Relaxed crystal structures

N3S3F3 (R-3), relaxed in r2SCAN+rVV10:
{"group": "R-3", "cell": {"a": 10.068, "c": 9.157}, "sites": [["N", "18f", 0.0311, 0.1658, 0.3345], ["S", "18f", 0.0333, 0.1758, 0.6902], ["F", "18f", 0.0345, 0.191, 0.8689]]}

Y2NF3 (I-42d), relaxed in r2SCAN+rVV10:
{"group": "I-42d", "cell": {"a": 5.494, "c": 10.763}, "sites": [["Y", "8d", 0.2093, 0.25, 0.125], ["N", "4a", 0, 0, 0], ["F", "4b", 0, 0, 0.5], ["F", "8c", 0, 0, 0.2629]]}

K3(N3)S (Pnma), relaxed in r2SCAN+rVV10:
{"group": "Pnma", "cell": {"a": 8.358, "b": 11.495, "c": 7.976}, "sites": [["S", "4b", 0, 0, 0.5], ["K", "4c", 0.4184, 0.25, 0.1293], ["K", "8d", 0.3162, 0.0492, 0.6794], ["N", "4c", 0.063, 0.25, 0.0206], ["N", "8d", 0.0635, 0.1475, 0.0222]]}

CaSiN2 (Pbca), relaxed in r2SCAN+rVV10:
{"group": "Pbca", "cell": {"a": 5.103, "b": 10.25, "c": 14.566}, "sites": [["Ca", "8c", 0.7588, 0.0148, 0.0602], ["Ca", "8c", 0.81, 0.2718, 0.183], ["Si", "8c", 0.2705, 0.0131, 0.1896], ["Si", "8c", 0.2821, 0.2666, 0.0655], ["N", "8c", 0.5615, 0.3137, 0.0058], ["N", "8c", 0.1316, 0.4123, 0.099], ["N", "8c", 0.0604, 0.478, 0.2906], ["N", "8c", 0.3521, 0.1744, 0.1625]]}

Ca15GeSi16N32 (P1), relaxed in r2SCAN+rVV10:
{"group": "P1", "cell": {"a": 10.421, "b": 10.508, "c": 10.292, "alpha": 59.57, "beta": 59.59, "gamma": 90.5}, "sites": [["Ge", "1a", 0.9342, 0.0339, 0.0952], ["Ca", "1a", 0.4656, 0.0143, 0.1087], ["Ca", "1a", 0.4545, 0.5024, 0.1208], ["Ca", "1a", 0.9633, 0.5036, 0.1141], ["Ca", "1a", 0.438, 0.138, 0.5966], ["Ca", "1a", 0.9254, 0.1337, 0.6043], ["Ca", "1a", 0.4259, 0.621, 0.6178], ["Ca", "1a", 0.9296, 0.6305, 0.6076], ["Ca", "1a", 0.2817, 0.1077, 0.3901], ["Ca", "1a", 0.7966, 0.1049, 0.3787], ["Ca", "1a", 0.2898, 0.6339, 0.3853], ["Ca", "1a", 0.8007, 0.6448, 0.3799], ["Ca", "1a", 0.2975, 0.2144, 0.9041], ["Ca", "1a", 0.8232, 0.2548, 0.8772], ["Ca", "1a", 0.3283, 0.7461, 0.8913], ["Ca", "1a", 0.8159, 0.7332, 0.8842], ["Si", "1a", 0.0732, 0.3973, 0.8802], ["Si", "1a", 0.5766, 0.4009, 0.876], ["Si", "1a", 0.0963, 0.9197, 0.8633], ["Si", "1a", 0.5851, 0.9066, 0.8692], ["Si", "1a", 0.0457, 0.4784, 0.3654], ["Si", "1a", 0.5471, 0.4795, 0.3757], ["Si", "1a", 0.0448, 0.9653, 0.3804], ["Si", "1a", 0.5435, 0.9726, 0.3752], ["Si", "1a", 0.1669, 0.2813, 0.6191], ["Si", "1a", 0.6675, 0.2815, 0.6248], ["Si", "1a", 0.1663, 0.7712, 0.6378], ["Si", "1a", 0.6637, 0.7662, 0.6386], ["Si", "1a", 0.2028, 0.3395, 0.1285], ["Si", "1a", 0.6998, 0.3475, 0.1299], ["Si", "1a", 0.2101, 0.853, 0.1251], ["Si", "1a", 0.712, 0.8568, 0.1177], ["N", "1a", 0.0879, 0.2548, 0.8322], ["N", "1a", 0.6201, 0.2676, 0.8213], ["N", "1a", 0.1136, 0.7691, 0.8318], ["N", "1a", 0.6043, 0.7612, 0.8325], ["N", "1a", 0.0575, 0.1541, 0.3252], ["N", "1a", 0.5549, 0.1604, 0.319], ["N", "1a", 0.0687, 0.6656, 0.3122], ["N", "1a", 0.5812, 0.6701, 0.3154], ["N", "1a", 0.1493, 0.098, 0.6615], ["N", "1a", 0.6435, 0.0933, 0.6696], ["N", "1a", 0.1285, 0.5836, 0.6869], ["N", "1a", 0.6195, 0.582, 0.6867], ["N", "1a", 0.1853, 0.4804, 0.1741], ["N", "1a", 0.684, 0.4818, 0.1844], ["N", "1a", 0.1994, 0.973, 0.1949], ["N", "1a", 0.6922, 0.9953, 0.1676], ["N", "1a", 0.3604, 0.4082, 0.436], ["N", "1a", 0.8602, 0.4032, 0.4268], ["N", "1a", 0.3642, 0.877, 0.4397], ["N", "1a", 0.8618, 0.8591, 0.4664], ["N", "1a", 0.2001, 0.4126, 0.9363], ["N", "1a", 0.7006, 0.4349, 0.933], ["N", "1a", 0.2226, 0.9438, 0.9197], ["N", "1a", 0.713, 0.9261, 0.9263], ["N", "1a", 0.3832, 0.3158, 0.0743], ["N", "1a", 0.8803, 0.325, 0.0704], ["N", "1a", 0.3927, 0.8286, 0.0646], ["N", "1a", 0.906, 0.8707, 0.0544], ["N", "1a", 0.0449, 0.3628, 0.5599], ["N", "1a", 0.5373, 0.358, 0.5761], ["N", "1a", 0.0504, 0.8603, 0.5734], ["N", "1a", 0.5545, 0.8626, 0.5607]]}

Rb10K9In(N3)20 (P1), relaxed in r2SCAN+rVV10:
{"group": "P1", "cell": {"a": 12.327, "b": 10.402, "c": 11.557, "alpha": 90.55, "beta": 74.87, "gamma": 72.72}, "sites": [["In", "1a", -0.0143, 0.0124, 0.0032], ["K", "1a", 0.4976, 0.0013, -0.001], ["K", "1a", 0.1001, 0.1986, 0.3986], ["K", "1a", 0.5995, 0.2001, 0.4002], ["K", "1a", 0.201, 0.4041, 0.7979], ["K", "1a", 0.6985, 0.4025, 0.8005], ["K", "1a", 0.3008, 0.5951, 0.2004], ["K", "1a", 0.797, 0.5977, 0.203], ["K", "1a", 0.4039, 0.8006, 0.5974], ["K", "1a", 0.9003, 0.7995, 0.6007], ["Rb", "1a", 0.4499, 0.8987, 0.2984], ["Rb", "1a", 0.95, 0.8975, 0.3001], ["Rb", "1a", 0.0511, 0.1009, 0.698], ["Rb", "1a", 0.5499, 0.1005, 0.6993], ["Rb", "1a", 0.1513, 0.2957, 0.0975], ["Rb", "1a", 0.644, 0.3046, 0.1008], ["Rb", "1a", 0.2496, 0.5008, 0.5], ["Rb", "1a", 0.7497, 0.5002, 0.5019], ["Rb", "1a", 0.3393, 0.7097, 0.9024], ["Rb", "1a", 0.8532, 0.7003, 0.9013], ["N", "1a", 0.425, 0.3536, 0.9479], ["N", "1a", 0.9246, 0.3411, 0.9557], ["N", "1a", 0.0239, 0.5463, 0.3501], ["N", "1a", 0.5248, 0.5497, 0.3512], ["N", "1a", 0.1294, 0.749, 0.7367], ["N", "1a", 0.6244, 0.751, 0.7528], ["N", "1a", 0.2284, 0.9445, 0.1599], ["N", "1a", 0.7292, 0.953, 0.1429], ["N", "1a", 0.326, 0.1514, 0.5473], ["N", "1a", 0.8246, 0.1499, 0.55], ["N", "1a", 0.4645, 0.4366, 0.9731], ["N", "1a", 0.9636, 0.4258, 0.9764], ["N", "1a", 0.0639, 0.6275, 0.3777], ["N", "1a", 0.5658, 0.6308, 0.3769], ["N", "1a", 0.1758, 0.8292, 0.7506], ["N", "1a", 0.6659, 0.8317, 0.7788], ["N", "1a", 0.2664, 0.0326, 0.1759], ["N", "1a", 0.7731, 0.0343, 0.163], ["N", "1a", 0.3667, 0.2322, 0.5747], ["N", "1a", 0.8648, 0.2312, 0.5772], ["N", "1a", 0.3855, 0.2708, 0.9226], ["N", "1a", 0.8853, 0.2555, 0.9348], ["N", "1a", 0.4838, 0.4685, 0.3254], ["N", "1a", 0.9839, 0.4649, 0.3224], ["N", "1a", 0.0828, 0.6684, 0.7229], ["N", "1a", 0.583, 0.6704, 0.7268], ["N", "1a", 0.1907, 0.8568, 0.1439], ["N", "1a", 0.6857, 0.8722, 0.123], ["N", "1a", 0.2854, 0.0706, 0.5199], ["N", "1a", 0.7843, 0.0687, 0.5227], ["N", "1a", 0.376, 0.2479, 0.2503], ["N", "1a", 0.8723, 0.2496, 0.2482], ["N", "1a", 0.4761, 0.4498, 0.6505], ["N", "1a", 0.9745, 0.45, 0.6498], ["N", "1a", 0.0713, 0.6412, 0.0577], ["N", "1a", 0.5777, 0.6502, 0.0467], ["N", "1a", 0.176, 0.8486, 0.449], ["N", "1a", 0.6756, 0.8502, 0.4496], ["N", "1a", 0.2775, 0.0572, 0.8424], ["N", "1a", 0.7734, 0.0529, 0.8521], ["N", "1a", 0.2814, 0.3284, 0.2768], ["N", "1a", 0.778, 0.3305, 0.2772], ["N", "1a", 0.3817, 0.5308, 0.6778], ["N", "1a", 0.8796, 0.5301, 0.6796], ["N", "1a", 0.4837, 0.7317, 0.072], ["N", "1a", 0.9743, 0.7155, 0.0914], ["N", "1a", 0.0814, 0.9293, 0.4763], ["N", "1a", 0.5819, 0.9327, 0.4737], ["N", "1a", 0.1859, 0.1428, 0.8635], ["N", "1a", 0.679, 0.1336, 0.8779], ["N", "1a", 0.4707, 0.1674, 0.2236], ["N", "1a", 0.9667, 0.1682, 0.2186], ["N", "1a", 0.0693, 0.3699, 0.6202], ["N", "1a", 0.5706, 0.3688, 0.6231], ["N", "1a", 0.1686, 0.5667, 0.0236], ["N", "1a", 0.6718, 0.5684, 0.0215], ["N", "1a", 0.2706, 0.768, 0.4217], ["N", "1a", 0.7691, 0.7677, 0.4255], ["N", "1a", 0.3693, 0.9714, 0.8215], ["N", "1a", 0.8682, 0.9722, 0.8266]]}

Cs9Rb10In(N3)20 (P1), relaxed in r2SCAN+rVV10:
{"group": "P1", "cell": {"a": 12.64, "b": 10.649, "c": 12.385, "alpha": 90.86, "beta": 76.17, "gamma": 72.13}, "sites": [["In", "1a", 1.0117, 0.0113, 0.0057], ["Cs", "1a", 0.4969, -0.0044, 1.0009], ["Rb", "1a", 0.097, 0.1959, 0.4021], ["Rb", "1a", 0.5986, 0.1976, 0.4065], ["Cs", "1a", 0.2006, 0.3921, 0.7895], ["Cs", "1a", 0.7086, 0.3962, 0.7965], ["Cs", "1a", 0.2895, 0.6043, 0.203], ["Cs", "1a", 0.7926, 0.5912, 0.2071], ["Rb", "1a", 0.4016, 0.8036, 0.5948], ["Rb", "1a", 0.9008, 0.8001, 0.5948], ["Rb", "1a", 0.4487, 0.8984, 0.3075], ["Rb", "1a", 0.9484, 0.9013, 0.3059], ["Rb", "1a", 0.054, 0.1001, 0.6962], ["Rb", "1a", 0.5531, 0.1007, 0.6951], ["Cs", "1a", 0.1539, 0.3152, 0.1068], ["Cs", "1a", 0.6556, 0.2895, 0.1037], ["Rb", "1a", 0.2504, 0.502, 0.4998], ["Rb", "1a", 0.7509, 0.4977, 0.502], ["Cs", "1a", 0.3562, 0.7054, 0.8921], ["Cs", "1a", 0.8643, 0.7234, 0.9052], ["N", "1a", 0.4283, 0.3484, 0.9452], ["N", "1a", 0.9322, 0.3403, 0.9522], ["N", "1a", 0.02, 0.5469, 0.3642], ["N", "1a", 0.5206, 0.5465, 0.3611], ["N", "1a", 0.1332, 0.7565, 0.7314], ["N", "1a", 0.6306, 0.7546, 0.7373], ["N", "1a", 0.2168, 0.9575, 0.1519], ["N", "1a", 0.7182, 0.947, 0.1713], ["N", "1a", 0.3272, 0.1493, 0.5422], ["N", "1a", 0.8276, 0.1479, 0.5465], ["N", "1a", 0.4642, 0.4264, 0.9792], ["N", "1a", 0.9639, 0.4277, 0.9751], ["N", "1a", 0.0584, 0.6284, 0.3868], ["N", "1a", 0.5579, 0.6263, 0.3897], ["N", "1a", 0.1735, 0.8354, 0.7556], ["N", "1a", 0.6686, 0.8327, 0.7678], ["N", "1a", 0.2578, 0.0268, 0.1902], ["N", "1a", 0.7568, 0.0215, 0.206], ["N", "1a", 0.3698, 0.2267, 0.5651], ["N", "1a", 0.8703, 0.2255, 0.5685], ["N", "1a", 0.3922, 0.2703, 0.9115], ["N", "1a", 0.9007, 0.2523, 0.9292], ["N", "1a", 0.4836, 0.4666, 0.3321], ["N", "1a", 0.9818, 0.4652, 0.3411], ["N", "1a", 0.0927, 0.6773, 0.7076], ["N", "1a", 0.5923, 0.6766, 0.7071], ["N", "1a", 0.1756, 0.8877, 0.1134], ["N", "1a", 0.6794, 0.8725, 0.1361], ["N", "1a", 0.2845, 0.0719, 0.5197], ["N", "1a", 0.785, 0.0702, 0.5245], ["N", "1a", 0.3718, 0.2446, 0.2663], ["N", "1a", 0.8831, 0.2337, 0.2423], ["N", "1a", 0.4788, 0.4503, 0.6404], ["N", "1a", 0.978, 0.4519, 0.639], ["N", "1a", 0.0789, 0.645, 0.0572], ["N", "1a", 0.5751, 0.6516, 0.0543], ["N", "1a", 0.1744, 0.8513, 0.4527], ["N", "1a", 0.6735, 0.85, 0.4545], ["N", "1a", 0.2622, 0.051, 0.8571], ["N", "1a", 0.7752, 0.0556, 0.832], ["N", "1a", 0.2795, 0.3234, 0.2973], ["N", "1a", 0.7929, 0.305, 0.2919], ["N", "1a", 0.3874, 0.5315, 0.6645], ["N", "1a", 0.8878, 0.5345, 0.6693], ["N", "1a", 0.4819, 0.7242, 0.0958], ["N", "1a", 0.9894, 0.7059, 0.1167], ["N", "1a", 0.0817, 0.9299, 0.4769], ["N", "1a", 0.581, 0.9291, 0.4804], ["N", "1a", 0.1674, 0.1122, 0.9077], ["N", "1a", 0.681, 0.1224, 0.8783], ["N", "1a", 0.4639, 0.1657, 0.235], ["N", "1a", 0.9745, 0.1617, 0.1929], ["N", "1a", 0.0684, 0.3691, 0.609], ["N", "1a", 0.5703, 0.369, 0.6165], ["N", "1a", 0.1688, 0.5831, -0.002], ["N", "1a", 0.6683, 0.5796, 0.0129], ["N", "1a", 0.2671, 0.7727, 0.4282], ["N", "1a", 0.766, 0.771, 0.4285], ["N", "1a", 0.3561, 0.9919, 0.8065], ["N", "1a", 0.8689, 0.9893, 0.786]]}
